Relaxed structures from a DFT study of interstitial F at the Σ3 (112)[1-10] symmetric tilt grain boundary in fluorite CoSi2

They can include metastable forms and reference structures, such as a clean host or a free molecule. Learned potentials proposed many of the starting structures, and made any amorphous part.

A periodic cell (Co66FSi132), relaxed in r2SCAN with the first 27 atoms held:
199
Lattice="11.276 0 0 0 9.2068 0 0 0 24.1439" pbc="T T T"
Si 0.94 2.665 0.966
Si 4.698 2.665 0.966
Si 8.457 2.665 0.966
Co 0.94 4.941 1.145
Co 4.698 4.941 1.145
Co 8.457 4.941 1.145
Si 0.94 7.253 1.174
Si 4.698 7.253 1.174
Si 8.457 7.253 1.174
Si 0.94 2.049 22.768
Si 4.698 2.049 22.768
Si 8.457 2.049 22.768
Si 0.94 6.707 22.861
Si 4.698 6.707 22.861
Si 8.457 6.707 22.861
Co 0.94 4.336 22.952
Co 4.698 4.336 22.952
Co 8.457 4.336 22.952
Si 2.819 5.311 23.992
Si 6.578 5.311 23.992
Si 10.336 5.311 23.992
Co 2.819 7.699 24.004
Co 6.578 7.699 24.004
Co 10.336 7.699 24.004
Si 2.819 0.884 24.141
Si 6.578 0.884 24.141
Si 10.336 0.884 24.141
Co 6.575 1.849 1.996
Co 10.338 1.849 1.996
Co 2.819 1.85 1.999
Si 2.818 8.721 2.092
Si 6.576 8.72 2.091
Si 10.336 8.72 2.092
Si 2.819 4.174 2.205
Si 6.577 4.173 2.203
Si 10.337 4.173 2.203
Si 0.941 1.126 3.186
Si 4.695 1.127 3.186
Si 8.456 1.126 3.175
Co 0.938 8.049 3.246
Co 4.696 8.049 3.246
Co 8.455 8.049 3.243
Si 0.939 5.713 3.265
Si 4.697 5.714 3.265
Si 8.457 5.713 3.265
Si 2.818 2.62 4.249
Si 6.573 2.618 4.245
Si 10.34 2.618 4.245
Co 2.818 4.936 4.343
Co 6.576 4.933 4.34
Co 10.337 4.932 4.34
Si 2.817 7.245 4.344
Si 6.576 7.244 4.34
Si 10.334 7.243 4.34
Co 0.945 1.869 5.347
Co 4.693 1.87 5.347
Co 8.457 1.87 5.33
Si 0.94 4.17 5.412
Si 4.697 4.171 5.412
Si 8.457 4.175 5.409
Si 0.94 8.771 5.417
Si 4.696 8.773 5.417
Si 8.456 8.772 5.413
Si 6.577 1.098 6.42
Si 10.334 1.097 6.419
Si 2.818 1.105 6.453
Si 2.818 5.703 6.51
Si 6.574 5.704 6.5
Si 10.337 5.704 6.5
Co 2.818 8.006 6.518
Co 6.579 8.002 6.51
Co 10.332 8.002 6.509
Si 0.944 2.634 7.526
Si 4.687 2.635 7.526
Si 8.454 2.648 7.497
Co 0.938 4.938 7.592
Co 4.699 4.938 7.592
Co 8.456 4.953 7.591
Si 0.935 7.233 7.595
Si 4.699 7.234 7.596
Si 8.455 7.246 7.611
Co 2.816 1.864 8.64
Co 6.58 1.868 8.577
Co 10.329 1.867 8.577
Si 6.574 8.765 8.645
Si 10.332 8.765 8.645
Si 2.818 4.151 8.659
Si 6.581 4.16 8.653
Si 10.331 4.159 8.653
Si 2.816 8.766 8.658
Si 0.923 1.085 9.631
Si 4.71 1.086 9.63
Si 8.454 1.103 9.598
Si 8.454 5.648 9.748
Si 0.916 5.609 9.753
Si 4.715 5.61 9.753
Co 0.916 7.995 9.817
Co 4.714 7.996 9.819
Co 8.452 8.051 9.848
Si 2.815 7.126 10.639
Si 6.6 2.505 10.74
Si 10.308 2.505 10.74
Si 6.579 7.142 10.701
Si 10.327 7.143 10.7
Si 2.816 2.489 10.845
Co 2.816 4.863 10.85
Co 6.599 4.854 10.872
Co 10.307 4.855 10.871
Co 0.846 1.548 11.878
Co 4.788 1.545 11.878
Co 8.454 1.452 11.892
Si 8.454 3.848 11.948
Si 0.909 3.912 11.887
Si 4.723 3.91 11.889
Si 1.06 8.34 12.048
Si 4.568 8.339 12.051
Si 8.454 8.294 12.081
Si 2.816 0.821 12.689
Si 6.591 6.537 13.043
Si 10.314 6.538 13.042
Si 2.814 6.657 13.067
Si 6.622 1.979 13.236
Si 10.285 1.979 13.235
Co 6.582 4.272 13.237
Co 10.327 4.272 13.236
Co 2.816 4.511 13.17
F 2.815 2.751 14.091
Co 0.889 7.386 14.085
Co 4.741 7.386 14.085
Co 8.453 7.36 14.092
Si 0.812 0.474 14.174
Si 4.82 0.475 14.174
Si 8.454 0.482 14.158
Si 8.455 5.047 14.29
Si 0.895 5.104 14.268
Si 4.737 5.105 14.267
Co 2.815 1.031 15.151
Co 6.619 1.181 15.337
Co 10.29 1.181 15.335
Si 2.816 8.03 15.285
Si 6.598 8.092 15.288
Si 10.31 8.091 15.287
Si 6.586 3.504 15.352
Si 10.323 3.504 15.351
Si 2.816 3.846 15.428
Si 0.919 6.594 16.34
Si 4.714 6.594 16.341
Si 8.455 6.595 16.345
Si 0.943 1.94 16.405
Si 4.689 1.94 16.405
Co 0.941 4.259 16.409
Co 4.692 4.258 16.409
Co 8.455 4.293 16.435
Si 8.455 1.99 16.452
Si 2.817 0.438 17.405
Co 2.817 7.339 17.441
Co 6.574 7.341 17.445
Co 10.336 7.343 17.445
Si 6.58 0.44 17.498
Si 10.332 0.441 17.498
Si 6.572 5.036 17.501
Si 10.338 5.037 17.502
Si 2.816 5.062 17.57
Si 0.942 8.106 18.524
Si 4.692 8.105 18.524
Si 8.455 8.107 18.531
Co 0.953 1.197 18.574
Co 4.681 1.196 18.573
Co 8.456 1.203 18.607
Si 0.94 3.499 18.581
Si 4.696 3.498 18.581
Si 8.456 3.502 18.593
Si 2.819 6.565 19.622
Si 6.577 6.555 19.613
Si 10.336 6.556 19.612
Si 2.817 1.953 19.685
Si 6.565 1.958 19.679
Si 10.345 1.959 19.68
Co 2.818 4.246 19.692
Co 6.572 4.251 19.676
Co 10.34 4.252 19.677
Si 0.944 0.432 20.72
Si 4.694 0.432 20.72
Si 8.458 0.429 20.735
Si 0.939 5.036 20.744
Si 4.697 5.035 20.744
Si 8.456 5.034 20.741
Co 0.939 7.328 20.691
Co 4.7 7.328 20.69
Co 8.457 7.327 20.694
Si 2.82 8.106 21.718
Si 6.578 8.105 21.721
Si 10.338 8.105 21.721
Si 2.82 3.567 21.844
Si 6.578 3.572 21.837
Si 10.336 3.571 21.837
Co 2.819 1.172 21.916
Co 6.575 1.176 21.908
Co 10.34 1.176 21.908

A periodic cell (Co66FSi132), relaxed in r2SCAN with the first 27 atoms held:
199
Lattice="11.276 0 0 0 9.2068 0 0 0 24.1439" pbc="T T T"
Si 0.94 2.665 0.966
Si 4.698 2.665 0.966
Si 8.457 2.665 0.966
Co 0.94 4.941 1.145
Co 4.698 4.941 1.145
Co 8.457 4.941 1.145
Si 0.94 7.253 1.174
Si 4.698 7.253 1.174
Si 8.457 7.253 1.174
Si 0.94 2.049 22.768
Si 4.698 2.049 22.768
Si 8.457 2.049 22.768
Si 0.94 6.707 22.861
Si 4.698 6.707 22.861
Si 8.457 6.707 22.861
Co 0.94 4.336 22.952
Co 4.698 4.336 22.952
Co 8.457 4.336 22.952
Si 2.819 5.311 23.992
Si 6.578 5.311 23.992
Si 10.336 5.311 23.992
Co 2.819 7.699 24.004
Co 6.578 7.699 24.004
Co 10.336 7.699 24.004
Si 2.819 0.884 24.141
Si 6.578 0.884 24.141
Si 10.336 0.884 24.141
Co 2.817 1.849 1.997
Co 6.58 1.849 1.996
Co 10.336 1.85 1.998
Si 2.817 8.72 2.091
Si 6.577 8.72 2.092
Si 10.335 8.722 2.092
Si 2.819 4.173 2.203
Si 6.578 4.173 2.203
Si 10.337 4.174 2.204
Si 0.937 1.127 3.186
Si 4.697 1.126 3.175
Si 8.458 1.126 3.186
Co 0.938 8.049 3.246
Co 4.697 8.049 3.243
Co 8.456 8.049 3.245
Si 0.939 5.714 3.265
Si 4.698 5.713 3.265
Si 8.457 5.713 3.265
Si 2.814 2.618 4.245
Si 6.582 2.618 4.245
Si 10.336 2.62 4.249
Co 2.818 4.933 4.34
Co 6.578 4.932 4.34
Co 10.336 4.937 4.343
Si 2.817 7.244 4.34
Si 6.576 7.243 4.34
Si 10.335 7.245 4.344
Co 0.934 1.871 5.347
Co 4.698 1.871 5.33
Co 8.462 1.869 5.347
Si 0.939 4.171 5.412
Si 4.698 4.175 5.409
Si 8.457 4.17 5.411
Si 0.937 8.773 5.417
Si 4.698 8.772 5.413
Si 8.458 8.772 5.417
Si 2.819 1.099 6.42
Si 6.576 1.098 6.419
Si 10.336 1.105 6.453
Si 2.816 5.704 6.5
Si 6.579 5.704 6.5
Si 10.335 5.703 6.51
Co 2.82 8.002 6.51
Co 6.574 8.002 6.509
Co 10.336 8.006 6.518
Si 0.929 2.635 7.526
Si 4.696 2.648 7.498
Si 8.462 2.635 7.526
Co 0.94 4.939 7.592
Co 8.455 4.938 7.592
Co 4.697 4.953 7.591
Si 0.941 7.235 7.596
Si 4.697 7.246 7.611
Si 8.453 7.234 7.595
Co 2.822 1.868 8.577
Co 6.57 1.868 8.577
Co 10.334 1.864 8.64
Si 2.816 8.766 8.644
Si 6.574 8.766 8.644
Si 2.822 4.161 8.654
Si 6.572 4.16 8.653
Si 10.336 4.152 8.659
Si 10.333 8.766 8.658
Si 0.952 1.087 9.63
Si 4.696 1.103 9.598
Si 8.44 1.085 9.631
Si 4.695 5.648 9.748
Si 0.957 5.61 9.753
Si 8.434 5.61 9.753
Co 0.956 7.997 9.819
Co 8.434 7.995 9.817
Co 4.694 8.051 9.848
Si 10.332 7.127 10.639
Si 2.842 2.505 10.74
Si 6.55 2.505 10.74
Si 2.821 7.143 10.701
Si 6.568 7.144 10.7
Si 10.334 2.489 10.846
Co 2.841 4.854 10.873
Co 6.549 4.855 10.872
Co 10.334 4.864 10.85
Co 1.03 1.545 11.879
Co 4.695 1.452 11.892
Co 8.363 1.548 11.878
Si 4.695 3.848 11.948
Si 0.964 3.91 11.888
Si 8.427 3.911 11.887
Si 8.577 8.338 12.049
Si 0.809 8.338 12.05
Si 4.696 8.294 12.081
Si 10.333 0.819 12.689
Si 2.833 6.536 13.043
Si 6.556 6.537 13.041
Si 10.332 6.655 13.067
Si 2.864 1.978 13.237
Si 6.527 1.978 13.235
Co 2.823 4.27 13.237
Co 6.569 4.271 13.236
Co 10.333 4.509 13.169
F 10.332 2.749 14.092
Co 0.983 7.385 14.085
Co 4.695 7.359 14.092
Co 8.406 7.385 14.085
Si 1.061 0.475 14.174
Si 4.696 0.481 14.158
Si 8.33 0.473 14.173
Si 4.696 5.046 14.29
Si 0.978 5.104 14.267
Si 8.413 5.103 14.267
Co 10.333 1.03 15.151
Co 2.861 1.18 15.337
Co 6.531 1.18 15.336
Si 10.334 8.029 15.285
Si 2.839 8.091 15.288
Si 6.552 8.09 15.288
Si 2.828 3.503 15.352
Si 6.565 3.503 15.351
Si 10.334 3.846 15.428
Si 0.955 6.593 16.34
Si 4.696 6.594 16.345
Si 8.437 6.593 16.34
Si 0.931 1.939 16.405
Si 8.461 1.939 16.405
Co 0.934 4.257 16.409
Co 4.697 4.292 16.436
Co 8.458 4.258 16.408
Si 4.696 1.989 16.452
Si 10.334 0.437 17.405
Co 2.815 7.34 17.445
Co 6.578 7.342 17.445
Co 10.334 7.338 17.441
Si 2.821 0.439 17.498
Si 6.574 0.44 17.498
Si 2.813 5.035 17.501
Si 6.58 5.036 17.502
Si 10.334 5.061 17.57
Si 0.934 8.104 18.524
Si 4.696 8.107 18.531
Si 8.46 8.105 18.524
Co 0.922 1.195 18.573
Co 4.697 1.202 18.607
Co 8.471 1.196 18.574
Si 0.937 3.497 18.581
Si 4.698 3.501 18.593
Si 8.458 3.499 18.581
Si 2.819 6.554 19.613
Si 6.578 6.555 19.612
Si 10.336 6.564 19.622
Si 2.807 1.957 19.679
Si 6.587 1.958 19.68
Si 10.335 1.953 19.685
Co 2.813 4.25 19.676
Co 10.336 4.245 19.692
Co 6.582 4.251 19.677
Si 0.936 0.432 20.72
Si 4.699 0.429 20.735
Si 8.462 0.432 20.72
Si 0.939 5.035 20.744
Si 4.697 5.034 20.741
Si 8.456 5.035 20.744
Co 0.942 7.327 20.69
Co 4.699 7.326 20.694
Co 8.456 7.327 20.691
Si 2.82 8.105 21.721
Si 6.579 8.105 21.721
Si 10.338 8.105 21.718
Si 2.82 3.571 21.836
Si 6.578 3.571 21.837
Si 10.337 3.567 21.845
Co 2.816 1.176 21.908
Co 6.581 1.176 21.908
Co 10.337 1.171 21.916

A periodic cell (Co66FSi132), relaxed in r2SCAN with the first 27 atoms held:
199
Lattice="11.276 0 0 0 9.2068 0 0 0 24.1439" pbc="T T T"
Si 0.94 2.665 0.966
Si 4.698 2.665 0.966
Si 8.457 2.665 0.966
Co 0.94 4.941 1.145
Co 4.698 4.941 1.145
Co 8.457 4.941 1.145
Si 0.94 7.253 1.174
Si 4.698 7.253 1.174
Si 8.457 7.253 1.174
Si 0.94 2.049 22.768
Si 4.698 2.049 22.768
Si 8.457 2.049 22.768
Si 0.94 6.707 22.861
Si 4.698 6.707 22.861
Si 8.457 6.707 22.861
Co 0.94 4.336 22.952
Co 4.698 4.336 22.952
Co 8.457 4.336 22.952
Si 2.819 5.311 23.992
Si 6.578 5.311 23.992
Si 10.336 5.311 23.992
Co 2.819 7.699 24.004
Co 6.578 7.699 24.004
Co 10.336 7.699 24.004
Si 2.819 0.884 24.141
Si 6.578 0.884 24.141
Si 10.336 0.884 24.141
Co 2.817 1.864 2.003
Co 6.573 1.858 2.002
Co 10.336 1.86 2.002
Si 2.811 8.736 2.086
Si 6.57 8.732 2.086
Si 10.331 8.733 2.086
Si 2.817 4.191 2.209
Si 6.575 4.183 2.198
Si 10.336 4.186 2.201
Si 0.937 1.159 3.205
Si 4.688 1.157 3.202
Si 8.451 1.151 3.187
Co 0.932 8.078 3.241
Co 4.686 8.077 3.239
Co 8.448 8.072 3.237
Si 0.933 5.745 3.258
Si 4.681 5.744 3.257
Si 8.446 5.74 3.257
Si 6.559 2.656 4.246
Si 10.329 2.659 4.248
Si 2.807 2.666 4.251
Co 2.806 4.983 4.341
Co 6.558 4.973 4.322
Co 10.331 4.975 4.328
Si 2.807 7.293 4.345
Si 6.562 7.285 4.329
Si 10.327 7.287 4.333
Co 8.443 1.921 5.341
Co 0.935 1.942 5.367
Co 4.676 1.939 5.362
Si 0.928 4.239 5.424
Si 4.683 4.234 5.418
Si 8.443 4.216 5.373
Si 0.927 8.846 5.399
Si 4.674 8.846 5.396
Si 8.437 8.833 5.392
Si 6.554 1.176 6.443
Si 10.326 1.182 6.437
Si 2.804 1.195 6.489
Si 2.797 5.787 6.497
Si 6.535 5.781 6.47
Si 10.321 5.782 6.478
Co 2.802 8.097 6.506
Co 6.548 8.08 6.484
Co 10.32 8.083 6.491
Si 0.931 2.723 7.55
Si 4.659 2.715 7.547
Si 8.426 2.72 7.502
Co 8.419 5.024 7.514
Si 8.425 7.333 7.55
Co 0.916 5.038 7.594
Co 4.676 5.027 7.587
Si 0.924 7.344 7.58
Si 4.673 7.333 7.586
Co 6.539 1.961 8.615
Co 10.313 1.966 8.612
Si 6.555 4.245 8.629
Si 10.292 4.25 8.605
Si 2.797 8.883 8.643
Si 6.517 8.872 8.615
Si 10.315 8.895 8.607
Co 2.799 1.978 8.696
Si 2.798 4.287 8.671
Si 8.428 1.188 9.591
Si 8.368 5.777 9.615
Si 0.878 5.782 9.72
Si 4.72 5.77 9.718
Si 0.903 1.231 9.765
Si 4.681 1.199 9.788
Co 0.886 8.136 9.812
Co 4.689 8.111 9.807
Co 8.385 8.145 9.759
Si 10.233 7.222 10.482
Si 2.782 7.323 10.665
Si 6.528 7.257 10.724
Si 6.589 2.58 10.79
Si 10.282 2.59 10.792
Si 2.818 2.742 10.82
Co 6.651 4.949 10.848
Co 10.134 4.95 10.811
Co 2.802 5.123 10.878
Si 4.707 4.205 11.725
Si 0.9 4.275 11.722
Co 8.449 1.38 11.897
Si 1.523 9.011 11.914
Co 4.734 1.937 12.031
Co 0.912 2.04 12.014
Si 8.437 3.775 11.983
Si 4.365 8.681 12.008
Si 8.409 8.286 12.052
F 0.035 7.107 12.637
Si 9.901 6.191 12.749
Si 2.893 6.311 13.031
Si 6.562 6.442 13.021
Co 2.821 3.935 13.051
Si 2.836 1.705 13.248
Si 6.673 1.842 13.245
Si 10.252 1.822 13.229
Co 6.478 4.128 13.164
Co 10.47 4.105 13.153
Co 4.691 7.338 14
Co 8.48 7.227 14.051
Si 8.472 0.348 14.185
Si 4.661 4.977 14.249
Co 1.14 7.288 14.204
Si 0.944 0.377 14.268
Si 4.755 0.415 14.252
Si 1.03 4.921 14.293
Si 8.414 4.886 14.274
Si 6.587 7.986 15.229
Co 6.618 1.08 15.328
Co 10.334 1.072 15.314
Si 2.831 3.389 15.311
Si 6.576 3.408 15.334
Si 10.354 3.409 15.329
Si 2.884 8.002 15.342
Si 10.362 7.967 15.288
Co 2.845 1.067 15.351
Si 4.723 6.523 16.3
Si 8.475 6.499 16.322
Si 0.952 1.869 16.434
Si 4.719 1.894 16.435
Si 8.478 1.885 16.435
Co 0.965 4.17 16.41
Co 4.693 4.215 16.374
Co 8.469 4.19 16.387
Si 0.971 6.496 16.352
Co 10.346 7.247 17.444
Co 6.596 7.265 17.403
Si 10.346 0.348 17.489
Si 2.838 0.352 17.518
Si 6.593 0.365 17.499
Si 10.355 4.947 17.483
Si 2.831 4.953 17.497
Si 6.584 4.958 17.475
Co 2.858 7.244 17.467
Si 0.958 8.03 18.516
Si 4.73 8.05 18.521
Si 8.467 8.04 18.514
Co 0.947 1.126 18.599
Co 4.718 1.148 18.598
Co 8.47 1.136 18.598
Si 0.949 3.432 18.587
Si 8.466 3.445 18.568
Si 4.707 3.451 18.562
Si 2.83 6.5 19.631
Si 6.589 6.514 19.595
Si 10.343 6.502 19.615
Si 2.827 1.911 19.681
Si 6.594 1.92 19.682
Si 10.345 1.91 19.681
Co 2.827 4.198 19.676
Co 6.583 4.209 19.663
Co 10.342 4.198 19.674
Si 0.944 0.397 20.742
Si 4.706 0.403 20.739
Si 8.463 0.399 20.739
Si 0.943 4.998 20.73
Si 4.706 5.003 20.73
Si 8.461 5.001 20.728
Co 0.947 7.294 20.69
Co 4.713 7.299 20.688
Co 8.462 7.295 20.685
Si 2.828 8.081 21.713
Si 6.587 8.081 21.715
Si 10.341 8.079 21.713
Si 2.822 3.554 21.841
Si 6.58 3.558 21.834
Si 10.338 3.554 21.84
Co 2.821 1.156 21.914
Co 6.58 1.158 21.915
Co 10.339 1.156 21.918

A periodic cell (Co66FSi132), relaxed in r2SCAN with the first 27 atoms held:
199
Lattice="11.276 0 0 0 9.2068 0 0 0 24.1439" pbc="T T T"
Si 0.94 2.665 0.966
Si 4.698 2.665 0.966
Si 8.457 2.665 0.966
Co 0.94 4.941 1.145
Co 4.698 4.941 1.145
Co 8.457 4.941 1.145
Si 0.94 7.253 1.174
Si 4.698 7.253 1.174
Si 8.457 7.253 1.174
Si 0.94 2.049 22.768
Si 4.698 2.049 22.768
Si 8.457 2.049 22.768
Si 0.94 6.707 22.861
Si 4.698 6.707 22.861
Si 8.457 6.707 22.861
Co 0.94 4.336 22.952
Co 4.698 4.336 22.952
Co 8.457 4.336 22.952
Si 2.819 5.311 23.992
Si 6.578 5.311 23.992
Si 10.336 5.311 23.992
Co 2.819 7.699 24.004
Co 6.578 7.699 24.004
Co 10.336 7.699 24.004
Si 2.819 0.884 24.141
Si 6.578 0.884 24.141
Si 10.336 0.884 24.141
Co 2.82 1.848 1.994
Co 6.577 1.847 1.994
Co 10.336 1.842 1.994
Si 2.82 8.717 2.09
Si 6.575 8.716 2.09
Si 10.336 8.715 2.091
Si 2.82 4.171 2.208
Si 6.577 4.171 2.208
Si 10.337 4.164 2.197
Si 0.942 1.113 3.171
Si 4.698 1.116 3.178
Si 8.454 1.113 3.172
Co 0.944 8.035 3.239
Co 4.697 8.04 3.244
Co 8.451 8.034 3.239
Si 0.942 5.695 3.265
Si 4.699 5.699 3.271
Si 8.454 5.696 3.265
Si 2.825 2.603 4.242
Si 6.572 2.604 4.243
Si 10.336 2.601 4.24
Co 10.336 4.911 4.335
Si 2.82 7.225 4.338
Si 6.574 7.225 4.338
Si 10.335 7.222 4.31
Co 2.818 4.917 4.356
Co 6.579 4.918 4.356
Co 0.95 1.843 5.328
Co 8.448 1.843 5.33
Co 4.699 1.853 5.337
Si 0.942 4.147 5.422
Si 8.455 4.147 5.422
Si 4.699 4.156 5.433
Si 0.95 8.739 5.405
Si 8.447 8.739 5.406
Si 4.698 8.75 5.416
Si 10.337 1.037 6.34
Si 2.829 1.072 6.429
Si 6.567 1.072 6.43
Si 2.816 5.667 6.524
Si 6.58 5.667 6.524
Si 10.335 5.684 6.468
Co 2.823 7.971 6.509
Co 6.573 7.971 6.509
Co 10.337 7.951 6.482
Si 0.957 2.563 7.508
Si 4.697 2.618 7.516
Si 8.434 2.563 7.51
Co 0.927 4.888 7.637
Co 4.698 4.916 7.63
Co 8.469 4.887 7.637
Si 0.95 7.191 7.591
Si 4.697 7.204 7.611
Si 8.445 7.19 7.589
Si 10.335 4.033 8.373
Co 10.334 1.671 8.487
Co 2.842 1.848 8.603
Co 6.552 1.847 8.605
Si 10.333 8.644 8.614
Si 2.848 8.733 8.639
Si 6.543 8.733 8.64
Si 2.817 4.143 8.704
Si 6.579 4.143 8.704
Si 0.998 1.043 9.594
Si 8.396 1.04 9.597
Si 4.697 1.073 9.682
Si 4.695 5.593 9.805
Si 0.912 5.659 9.79
Si 8.478 5.657 9.79
Co 0.977 7.996 9.794
Co 4.694 7.987 9.839
Co 8.414 7.992 9.792
F 10.334 3.445 10.261
Si 2.818 7.133 10.714
Si 6.572 7.134 10.713
Si 10.333 7.303 10.711
Si 10.334 1.737 10.829
Si 2.811 2.494 10.767
Si 6.582 2.494 10.769
Co 2.777 4.844 10.915
Co 6.61 4.844 10.915
Co 10.333 5.198 11.12
Co 0.98 1.5 11.932
Co 8.416 1.504 11.936
Co 4.697 1.567 11.956
Si 4.696 3.929 11.965
Si 1.021 3.855 12.149
Si 8.372 3.86 12.146
Si 0.921 8.367 12.056
Si 4.696 8.383 12.06
Si 8.469 8.371 12.054
Si 2.814 6.626 13.082
Si 6.575 6.628 13.081
Si 10.332 6.623 13.062
Si 10.336 2.072 13.239
Si 2.822 2.08 13.272
Si 6.57 2.081 13.272
Co 10.335 4.327 13.279
Co 2.868 4.385 13.334
Co 6.528 4.386 13.334
Co 0.933 7.431 14.099
Co 8.456 7.433 14.098
Co 4.695 7.469 14.096
Si 0.948 0.56 14.165
Si 4.696 0.58 14.169
Si 8.443 0.562 14.164
Si 0.946 5.11 14.342
Si 8.448 5.111 14.342
Si 4.697 5.154 14.369
Co 2.816 1.235 15.338
Co 6.575 1.236 15.338
Co 10.334 1.235 15.302
Si 2.813 8.159 15.288
Si 6.58 8.16 15.288
Si 10.334 8.155 15.284
Si 2.823 3.561 15.413
Si 6.57 3.562 15.413
Si 10.334 3.562 15.396
Si 0.934 2.021 16.431
Si 4.696 2.024 16.447
Si 8.459 2.021 16.431
Si 0.933 6.654 16.351
Si 4.696 6.665 16.36
Si 8.458 6.655 16.35
Co 0.938 4.335 16.47
Co 4.697 4.34 16.492
Co 8.456 4.335 16.47
Co 2.812 7.384 17.447
Co 6.58 7.386 17.447
Co 10.334 7.387 17.445
Si 2.816 0.479 17.499
Si 6.577 0.479 17.499
Si 10.334 0.48 17.48
Si 2.812 5.085 17.535
Si 6.582 5.086 17.534
Si 10.336 5.087 17.525
Si 0.936 8.143 18.535
Si 4.697 8.142 18.535
Si 8.458 8.144 18.535
Co 0.933 1.234 18.595
Co 4.696 1.231 18.605
Co 8.46 1.235 18.596
Si 0.938 3.531 18.61
Si 4.697 3.527 18.623
Si 8.454 3.531 18.61
Si 2.818 6.589 19.618
Si 6.578 6.589 19.618
Si 10.336 6.59 19.615
Si 2.814 1.987 19.692
Si 6.58 1.988 19.692
Si 10.335 1.988 19.693
Co 2.816 4.281 19.698
Co 6.578 4.282 19.697
Co 10.335 4.281 19.693
Si 4.699 0.449 20.734
Si 0.939 0.45 20.728
Si 8.458 0.451 20.728
Co 0.94 7.351 20.698
Co 4.699 7.35 20.696
Co 8.458 7.352 20.697
Si 0.937 5.059 20.754
Si 4.697 5.059 20.756
Si 8.457 5.06 20.754
Si 2.82 8.118 21.727
Si 6.579 8.119 21.727
Si 10.338 8.118 21.727
Si 2.819 3.581 21.845
Si 6.578 3.582 21.845
Si 10.336 3.582 21.843
Co 2.818 1.186 21.91
Co 6.579 1.187 21.91
Co 10.337 1.187 21.91
